Relaxed structures from a DFT study of an O vacancy near the interface of amorphous Al2O3 on amorphous InGa3Zn2O8

They can include metastable forms and reference structures, such as a clean host or a free molecule. Learned potentials proposed many of the starting structures, and made any amorphous part.

A periodic cell (Al104Ga60In20O315Zn40, charge +1, net moment 1 μB), relaxed in HSE06:
539
Lattice="11 11 0 -11 11 0 0 0 25.3497" pbc="T T T"
Ga -2.608 3.906 0.223
O -3.076 9.347 0.236
O 7.698 9.422 0.234
Ga -2.553 15.169 0.179
O 0.178 20.812 0.206
O 0.302 9.896 0.274
In 2.552 3.9 0.396
In 2.56 14.893 0.406
Zn 7.154 11.292 0.563
O -5.343 7.202 0.715
O 5.558 7.184 0.668
Zn -3.398 11.285 0.738
Zn -7.474 11.667 0.672
Zn 3.594 11.684 0.677
Ga -1.376 9.073 0.939
Ga -5.475 16.224 0.949
Ga 3.568 18.372 0.914
Ga -1.564 20.145 0.937
Ga 3.454 7.332 0.982
Ga 5.57 16.235 0.957
O -1.903 16.695 1.034
O 1.561 18.789 0.984
O -2.064 5.483 1.136
O 3.676 5.456 1.143
O 3.715 16.496 1.071
In -0.023 6.164 1.239
O 1.521 7.695 1.181
O -5.247 14.174 1.176
O 5.781 14.197 1.201
In 0.163 17.236 1.356
O -2.058 14.025 1.526
Zn 0.014 2.827 1.64
O -1.928 2.854 1.582
Zn -0.108 13.911 1.575
O 0.315 0.896 1.697
O -7.799 10.109 1.732
O 3.298 10.106 1.726
O 0.297 12.03 1.693
O -8.092 13.277 1.66
O 2.98 13.306 1.679
Zn 1.459 9.665 1.881
Zn -9.67 9.799 1.893
O -2.007 10.543 2.156
O 8.935 10.532 2.167
O -4.71 11.343 2.184
O 6.188 11.373 2.239
O 0.749 4.461 2.345
O -1.109 7.787 2.329
O -1.075 18.852 2.281
O 0.769 15.436 2.355
Ga -4.944 13.094 2.591
Ga 6.039 13.132 2.639
O -7.055 7.831 2.717
Zn -2.629 17.464 2.724
O -5.011 5.53 2.792
Zn -2.693 6.395 2.777
O 3.954 7.813 2.752
O -4.995 16.517 2.764
O -3.731 7.999 3.123
O 7.26 8.016 3.059
Ga -0.689 11.399 3.126
Ga 10.229 11.388 3.147
Zn -2.236 3.643 3.274
Ga -5.376 7.311 3.328
Ga 5.638 7.291 3.331
Zn -2.326 14.691 3.276
Ga -7.177 9.858 3.427
Ga 3.868 9.88 3.443
In -3.711 10.008 3.486
In 7.273 10.03 3.465
Ga -8.157 13.023 3.463
Ga 2.835 13.03 3.467
O 0.391 9.85 3.579
O 0.354 20.869 3.617
O 0.938 17.733 3.706
O -6.337 13.549 3.834
O 0.952 6.729 3.889
O -3.698 13.443 3.899
O 7.308 13.462 3.919
O 4.65 13.573 3.879
Zn -6.217 15.592 3.896
Zn 4.785 15.606 3.935
Ga -0.278 8.087 3.963
Ga -0.287 19.104 3.957
Ga 1.27 4.82 4.078
O -8.12 11.355 4.128
O 2.879 11.356 4.116
Ga 1.273 15.793 4.08
Zn 2.794 18.131 4.232
O -0.998 1.861 4.273
O -2.292 5.219 4.303
Zn 2.808 7.138 4.277
O -0.997 12.855 4.262
O -2.311 16.279 4.269
O -5.602 9.719 4.353
O 5.427 9.734 4.391
O 1.774 2.958 4.577
O 1.773 13.947 4.611
O 3.084 16.229 4.641
O 3.111 5.216 4.658
O 8.629 10.691 4.948
O -8.075 8.899 4.984
O 2.966 8.915 5.003
O -2.372 10.679 4.954
O -5.889 7.204 5.138
Zn 1.619 10.34 5.119
Zn -9.395 10.359 5.125
O 5.164 7.207 5.15
Ga -2.697 12.521 5.195
Ga 8.29 12.53 5.215
O -0.953 8.037 5.638
Ga -5.535 13.458 5.554
Ga 5.454 13.464 5.591
O -5.093 15.258 5.6
O 5.903 15.263 5.637
O -0.953 19.02 5.626
O 0.528 4.701 5.819
O 0.513 15.722 5.799
Zn -0.312 2.922 5.887
Ga -6.421 8.835 5.946
Zn -0.31 13.92 5.869
Ga 4.613 8.837 5.964
O -4.374 12.148 6.072
O 6.622 12.156 6.097
In -3.186 4.971 6.203
In -3.202 15.996 6.18
Zn 4.795 5.858 6.42
Zn 4.804 16.874 6.44
O -2.253 2.848 6.51
In 2.433 3.866 6.524
O -2.262 13.863 6.477
In 2.421 14.87 6.544
Zn -0.244 6.345 6.593
Zn -0.262 17.342 6.615
In -1.877 9.584 6.71
In 9.121 9.585 6.706
O 0.611 10.307 6.708
O -6.958 13.448 6.731
O 0.58 21.298 6.702
O 4.028 13.447 6.76
O -6.474 10.428 6.957
O 4.53 10.435 6.982
O -3.897 9.186 7.228
O 7.099 9.184 7.228
Ga -4.707 10.818 7.349
Ga 6.298 10.82 7.374
O 0.955 2.481 7.458
O -1.808 5.717 7.462
O 1.323 7.075 7.498
O 0.94 13.496 7.458
O -1.827 16.71 7.458
O 1.33 18.067 7.472
O 3.615 5.09 7.735
O -4.687 6.014 7.664
O 3.611 16.096 7.735
O -4.694 17 7.653
O -6.779 8.041 7.763
O 4.226 8.04 7.769
Ga 0.867 8.77 7.803
Zn -9.521 11.605 7.787
Zn 1.494 11.624 7.788
Ga 0.856 19.755 7.788
O -2.115 11.279 8.078
O 8.875 11.262 8.103
Ga -6.56 12.925 8.443
O -0.88 8.876 8.489
Ga 4.441 12.927 8.467
In -2.957 13.22 8.474
In 8.049 13.215 8.51
O -0.891 19.824 8.458
Ga -7.138 9.782 8.645
Zn 2.872 6.697 8.716
Ga 3.864 9.779 8.658
O -4.875 12.166 8.669
O 6.125 12.169 8.693
Zn 2.878 17.708 8.704
In -4.815 7.833 8.774
In 6.175 7.821 8.774
O -8.957 9.519 8.913
O 2.053 9.513 8.946
O -7.844 11.727 8.868
O 3.148 11.74 8.897
Ga -5.549 15.831 8.956
Ga 5.467 15.838 8.966
O -3.865 3.995 9.071
O -3.881 14.983 9.084
Ga 0.378 2.749 9.233
Zn -2.205 5.137 9.241
Ga 0.366 13.751 9.242
Zn -2.233 16.132 9.236
O -1.34 3.225 9.546
O -1.361 14.217 9.527
O -5.522 9.707 9.607
O 5.48 9.702 9.62
O -6.516 14.297 9.649
O 0.269 0.877 9.707
O 0.272 11.881 9.707
O 4.494 14.309 9.664
Ga -1.391 10.943 9.784
Ga 9.597 10.961 9.816
O 1.618 14.962 9.844
O 1.611 3.961 9.862
Ga -1.493 7.921 9.933
Ga -1.512 18.914 9.919
O -6.137 6.304 9.967
O 4.86 6.298 9.966
O -3.211 7.318 9.968
O -3.226 18.3 9.97
O -0.932 17.24 10.347
O -0.918 6.247 10.365
Zn -9.051 11.048 10.366
Zn 1.945 11.064 10.392
Zn -4.708 11.246 10.554
Zn 6.291 11.245 10.57
O -2.781 12.003 10.562
O 8.217 12.032 10.573
O 2.119 17.927 10.636
O 2.134 6.906 10.664
Ga 3.086 3.348 10.84
Ga 3.086 14.359 10.843
O -1.201 9.488 10.998
O -1.215 20.478 10.986
In 0.734 5.404 11.212
In 0.741 16.427 11.165
O -7.999 9.797 11.342
O 2.98 9.814 11.382
O -8.548 12.744 11.512
O 2.447 12.776 11.559
In -1.835 2.614 11.694
Zn -3.163 6.321 11.747
In -1.874 13.586 11.671
Ga 4.425 6.368 11.77
Zn -3.172 17.309 11.755
Ga 4.439 17.372 11.77
Ga 2.208 8.283 11.922
Ga 2.208 19.289 11.914
O -0.037 14.55 11.978
O -0.009 3.552 12.074
O -2.806 4.46 12.141
O 3.577 4.658 12.051
O -5.665 12.019 12.073
O 5.331 12.018 12.079
O 3.564 15.675 12.053
O -2.791 15.455 12.173
O -4.923 6.927 12.409
O 6.069 6.905 12.423
Zn -7.31 11.15 12.541
Zn 3.703 11.141 12.579
O -0.701 1.065 12.814
Ga 1.078 1.533 12.795
Ga -1.147 20.099 12.845
Ga -1.138 9.103 12.851
O -0.682 12.119 12.86
Ga 1.105 12.562 12.863
O 3.504 7.469 13.006
O -2.497 7.851 12.965
O 0.636 8.33 13.005
O 3.493 18.459 12.994
O -2.508 18.848 12.962
O 0.629 19.319 12.992
O 0.68 5.649 13.307
O 0.616 16.642 13.28
Ga -4.801 12.851 13.427
Ga 6.198 12.861 13.425
Ga -4.253 8.248 13.547
O -9.026 11.05 13.508
Ga 6.735 8.233 13.556
O 2 11.095 13.569
O -2.958 13.108 13.63
O 8.041 13.106 13.62
O -4.996 14.657 13.714
O 6.004 14.669 13.689
Al 0.038 15.056 13.689
Al -3.161 4.09 13.831
Al 0.165 4.064 13.845
Zn 4.134 4.143 13.788
O -4.419 10.04 13.803
O 6.55 10.023 13.802
Zn 4.13 15.148 13.787
Al -3.173 15.086 13.86
O 1.387 2.792 14.036
O 1.276 13.881 14.104
Al 0.732 7.066 14.287
Al 0.71 18.05 14.272
O -1.272 10.037 14.43
O 9.72 10.022 14.432
O -1.453 4.025 14.59
Ga 9.451 11.944 14.576
Ga -1.539 11.961 14.602
O -1.45 15.04 14.624
O -3.481 5.605 14.793
Al -7.25 7.489 14.839
O -3.493 16.603 14.823
Al 3.763 7.507 14.851
O 4.222 5.707 15.043
O 4.226 16.706 15.036
O -5.203 7.61 15.097
O 5.795 7.609 15.123
O -7.607 9.297 15.086
O 3.4 9.311 15.123
Al -8.971 10.468 15.144
O -5.457 12.359 15.137
O 5.52 12.358 15.127
Al 2.041 10.486 15.199
O 2.114 6.816 15.293
O -0.646 7.289 15.325
Al -4.493 10.845 15.337
Al 6.48 10.837 15.333
O 2.097 17.772 15.265
O -0.658 18.282 15.319
O 3.332 3.432 15.523
O 3.307 14.439 15.517
Al -5.097 5.783 15.624
Al -2.202 6.493 15.729
Al -5.107 16.791 15.662
Al 1.519 2.513 15.81
Al -2.208 17.492 15.752
O -0.425 1.908 15.867
O 0.857 4.295 15.866
Al 2.558 5.133 15.866
Al -1.02 9.002 15.92
O -2.9 11.38 15.927
O 8.078 11.374 15.907
O -0.445 12.922 15.929
Al 1.446 13.524 15.879
Al 2.566 16.123 15.9
Al -1.021 19.992 15.927
O -8.671 11.949 16.042
O 0.705 20.644 16.037
O -2.693 8.22 16.087
O 0.693 9.672 16.066
O 2.306 11.984 16.076
O -2.696 19.217 16.116
Al -6.16 13.707 16.179
Al 4.812 13.7 16.177
O 0.858 15.286 16.175
Al -1.128 3.568 16.37
Al -1.109 14.604 16.435
O -5.222 9.801 16.53
O 5.77 9.801 16.545
O -5.132 15.132 16.522
O 5.865 15.119 16.482
Al -4.366 8.207 16.724
Al -6.891 9.361 16.723
Al 6.633 8.218 16.762
Al 4.103 9.36 16.772
O -2.824 2.872 16.947
O -1.939 5.185 16.926
O -6.907 7.648 16.987
O 4.099 7.645 17.026
O -2.825 13.89 16.972
O -1.942 16.205 16.961
O -4.243 6.366 17.166
O -4.249 17.376 17.212
Al -3.608 4.415 17.351
Al -3.596 15.436 17.389
Al -2.932 12.23 17.485
Al 8.049 12.213 17.471
O 2.651 5.298 17.611
O -8.048 10.189 17.637
O 2.926 10.212 17.644
O 2.695 16.323 17.635
O -6.609 12.938 17.662
O 4.385 12.952 17.674
O 1.639 2.571 17.757
Al 1.178 9.634 17.805
O 1.607 13.541 17.842
Al 1.198 20.613 17.769
Al -8.236 12.02 17.9
Al 2.754 12.041 17.94
Al 2.928 6.97 18.15
O -0.723 9.121 18.148
Al 2.949 17.99 18.147
O -0.713 20.117 18.13
O -0.573 3.482 18.184
Al 1.282 4.332 18.346
O 1.481 7.964 18.251
O -4.367 11.628 18.328
O 6.627 11.624 18.337
O -0.632 14.486 18.303
Al 1.254 15.36 18.266
O 1.484 18.956 18.259
O -4.062 8.521 18.448
Al 0.024 1.812 18.508
O 6.925 8.54 18.492
O -1.558 11.829 18.522
O 9.464 11.829 18.461
O 0.225 5.733 18.61
O -10.008 11.218 18.561
O 0.961 11.217 18.636
Al 0.006 12.825 18.599
O 0.202 16.74 18.68
Al -1.435 5.059 18.946
Al -3.649 6.819 18.91
Al -0.162 7.44 18.965
Al -3.659 17.848 18.961
Al -0.158 18.45 19.011
O -3.384 4.769 19.072
O -1.909 6.859 19.078
O -3.39 15.77 19.126
Al -1.442 16.081 19.071
O -1.921 17.88 19.145
Al -5.786 12.546 19.201
Al 5.226 12.552 19.214
Al -4.531 10.058 19.329
Al 9.565 10.272 19.332
Al 6.465 10.069 19.408
Al -1.462 10.252 19.361
O -6.173 9.347 19.61
O 4.789 9.368 19.626
O -7.524 11.928 19.664
O 3.493 11.935 19.675
O 3.563 6.785 19.768
O 3.58 17.811 19.761
O 1.995 15.253 20.032
O 1.994 4.231 20.069
O -4.936 6.423 20.061
O 6.057 6.439 20.122
O -4.949 13.884 20.148
O 6.057 13.909 20.13
O 0.583 1.909 20.22
O -2.973 10.043 20.218
O 8.073 10.12 20.213
O 0.538 12.914 20.321
Al -9.899 11.168 20.445
Al 1.042 11.16 20.514
Al -4.789 15.687 20.524
Al 6.246 15.693 20.514
Al -5.999 7.815 20.575
Al 4.994 7.847 20.613
O 2.159 9.748 20.597
O -8.799 9.755 20.589
O -5.228 11.43 20.6
O 5.815 11.463 20.631
O -1.115 4.696 20.671
O 0.261 7.492 20.689
Al -7.109 10.454 20.662
Al 3.835 10.462 20.666
O 0.27 18.54 20.734
Al 3.037 5.488 20.814
O -0.506 10.336 20.805
Al 3.04 16.495 20.782
O -0.45 21.35 20.758
O -1.206 15.833 20.871
Al 1.419 3.013 21.242
Al 1.415 14.09 21.231
O 4.456 4.577 21.389
O 4.465 15.602 21.38
Al 0.141 5.812 21.526
Al 1.798 8.147 21.524
Al -4.374 12.749 21.476
Al 6.67 12.82 21.473
Al 1.85 19.165 21.521
O -4.688 8.516 21.63
O 6.345 8.651 21.551
Al 0.167 16.91 21.69
O -7.286 8.246 21.839
O 1.896 6.249 21.914
O 3.668 8.222 21.852
Al -3.327 9.507 21.872
Al 7.7 9.631 21.869
O 1.958 17.305 21.903
O -3.715 4.875 22.025
O -2.681 13.257 21.973
O 8.341 13.359 21.957
Al -2.029 4.214 22.134
Al -2.173 15.01 22.106
O -3.768 15.829 22.051
O -9.902 11.443 22.245
O 2.765 13.452 22.239
O 1.077 11.371 22.312
O -8.217 13.425 22.287
O 0.527 3.97 22.384
O 0.596 15.09 22.4
O -6.989 10.911 22.483
O 3.977 10.954 22.469
Al -0.303 10.145 22.603
Al 4.217 14.382 22.636
Al -0.273 21.224 22.562
O -1.834 9.019 22.711
Al -6.767 14.366 22.66
O -1.809 20.136 22.721
O -1.12 5.994 22.777
O -3.832 11.067 22.792
O 7.195 11.133 22.848
O 5.701 13.439 22.835
O -5.292 13.404 22.85
O 0.887 8.8 23.037
Al -8.429 11.782 23.04
Al 2.547 11.844 23.036
O -0.74 17.32 23.146
O 0.95 19.892 23.063
Al -4.326 5.76 23.436
O -5.887 6.4 23.428
O 5.087 6.427 23.382
Al -6.539 7.976 23.377
Al -4.356 16.786 23.427
Al -1.647 7.446 23.548
Al 4.255 7.924 23.452
Al -5.535 10.826 23.528
Al 5.452 10.83 23.461
Al -2.523 12.235 23.463
Al 8.538 12.43 23.473
Al -1.697 18.624 23.626
O 10.029 11.512 23.847
O -1.653 3.7 23.93
O -1 11.423 23.875
O -1.693 14.905 23.865
O -3.309 7.083 24.046
Al 0.087 15.096 24.046
O -3.362 18.162 23.987
Al 0.113 3.915 24.053
O -5.403 9.175 24.121
O 5.413 9.168 24.086
O -6.855 14.506 24.414
O 4.114 14.462 24.402
O 2.949 8.007 24.625
O -7.802 8.2 24.603
O -8.907 11.316 24.666
O 2.16 11.617 24.703
Al 5.778 13.634 24.75
Al 1.498 19.727 24.738
O -4.294 4.574 24.822
Al 1.13 8.375 24.779
O -3.45 12.81 24.842
Al -5.231 13.54 24.781
O 5.238 11.84 24.917
O -5.916 11.86 24.896
O 7.57 12.957 24.866
O -4.266 15.661 24.857
O 0.639 2.53 25.028
O 0.96 5.102 25.019
O -0.635 7.686 24.989
Al 6.573 8.202 25.015
O 0.479 13.627 24.993
Al -4.278 8.186 25.067
O 1.018 16.155 25.089
Al 0.384 0.712 25.175
Al 0.429 11.779 25.192
